Relaxed crystal structures

CdAlBiTe (R3m), relaxed in r2SCAN+rVV10:
{"group": "R3m", "cell": {"a": 4.635, "c": 21.978}, "sites": [["Cd", "3a", 0, 0, 0], ["Al", "3a", 0, 0, 0.5139], ["Te", "3a", 0, 0, 0.1352], ["Bi", "3a", 0, 0, 0.6344]]}
